Relaxed structures: AuSn4 with Co on 1 of 4 Au sites and Pb on 6 of 16 Sn sites

The cell and atoms relaxed within their starting symmetry. The learned potential PET-MAD chose the sites of any additives.

The crystal (Au3CoPb6Sn10), relaxed in r2SCAN:
20
Lattice="6.8064 0.0128 0.0092 3.2362 8.7793 0.0101 3.2292 -1.1596 8.7572" pbc="T T T"
Pb 2.529 1.546 0.167
Pb 8.026 7.068 1.4
Pb 4.041 4.395 1.626
Sn 4.856 7.436 1.907
Pb 7.574 4.003 2.836
Pb 6.409 0.972 2.96
Sn 3.158 1.157 3.25
Sn 9.373 6.708 4.308
Co 8.402 -0.564 4.482
Au 10.04 3.817 4.512
Sn 5.524 5.64 4.624
Sn 8.095 1.825 5.723
Sn 3.89 -0.553 5.842
Sn 5.04 2.286 6.023
Sn 10.937 7.652 6.946
Pb 9.485 4.834 7.236
Sn 6.397 5.109 7.448
Sn 9.285 1.584 8.569
Au 3.216 -1.141 8.667
Au 11.571 3.233 8.699
